Relaxed structures from a DFT study of the gas-phase oxidative addition Mo(CH2CHCH2)Cp(CO) + Si2H6 → Mo(CH2CHCH2)(SiH3)2Cp(CO)

They can include metastable forms and fragments. Learned potentials proposed many of the starting structures.

A free molecule (9 C, 16 H, 1 Mo, 1 O and 2 Si atoms, singlet), relaxed in ωB97X-D3(BJ):
29
pbc="F F F"
Mo 0.016 -0.054 0.031
C 0.267 -0.808 -2.141
H 0.962 -0.296 -2.812
H 0.339 -1.898 -2.157
C -0.998 -0.21 -1.925
H -1.206 0.785 -2.329
C -1.904 -0.805 -1.016
H -2.852 -0.291 -0.835
H -1.96 -1.895 -0.964
C 1.528 1.661 0.449
H 2.601 1.611 0.275
C 0.558 2.174 -0.465
H 0.757 2.499 -1.486
C -0.7 2.174 0.187
H -1.65 2.499 -0.238
C -0.512 1.662 1.507
H -1.273 1.615 2.284
C 0.865 1.338 1.667
H 1.33 0.935 2.565
C 0.372 -1.838 0.72
O 0.602 -2.884 1.164
Si -1.743 -0.882 1.639
H -2.944 0.006 1.626
H -2.253 -2.262 1.431
H -1.246 -0.838 3.05
Si 2.344 -0.886 -0.48
H 3.21 -0.843 0.739
H 2.464 -2.267 -1.015
H 3.027 0 -1.471

An intermediate (9 C, 16 H, 1 Mo, 1 O and 2 Si atoms, singlet), relaxed in ωB97X-D3(BJ):
29
pbc="F F F"
Mo -0.007 -0.238 0.206
C -2.217 -0.126 -0.55
H -2.866 -0.126 0.33
H -2.561 0.55 -1.337
C -1.573 -1.325 -0.943
H -1.274 -1.471 -1.985
C -1.175 -2.212 0.086
H -1.831 -2.362 0.947
H -0.587 -3.093 -0.186
C 1.647 -1.424 -0.935
H 1.409 -2.153 -1.709
C 1.751 -1.691 0.47
H 1.623 -2.659 0.951
C 2.09 -0.479 1.129
H 2.255 -0.347 2.197
C 2.147 0.543 0.14
H 2.397 1.589 0.312
C 1.906 -0.054 -1.146
H 1.963 0.45 -2.108
C -0.821 -0.328 1.987
O -1.214 -0.455 3.062
Si -0.428 1.636 -1.436
H 0.782 2.462 -1.724
H -1.509 2.63 -1.177
H -0.775 0.984 -2.741
Si -0.269 2.045 1.319
H -1.67 2.415 1.654
H 0.308 3.209 0.583
H 0.5 2.031 2.603

The reactants' complex (9 C, 16 H, 1 Mo, 1 O and 2 Si atoms, singlet), relaxed in ωB97X-D3(BJ):
29
pbc="F F F"
Mo 0.4 -0.242 0.122
C 1.442 -1.012 1.961
H 1.197 -0.641 2.96
H 2.513 -1.011 1.732
C 0.664 -2.08 1.416
H -0.232 -2.457 1.917
C 0.986 -2.475 0.107
H 2.032 -2.442 -0.211
H 0.367 -3.222 -0.395
C 2.261 1.183 -0.017
H 2.995 1.26 0.783
C 1.073 1.956 -0.126
H 0.745 2.732 0.564
C 0.393 1.552 -1.312
H -0.517 1.999 -1.711
C 1.17 0.519 -1.924
H 0.921 0.005 -2.852
C 2.327 0.296 -1.126
H 3.124 -0.417 -1.335
C -0.878 0.185 1.528
O -1.583 0.48 2.397
Si -3.315 1.49 -0.131
H -4.124 1.278 1.097
H -4.254 1.815 -1.244
H -2.455 2.691 0.086
Si -1.992 -0.354 -0.73
H -2.053 -0.296 -2.226
H -2.765 -1.571 -0.346
H -0.442 -1.22 -0.985
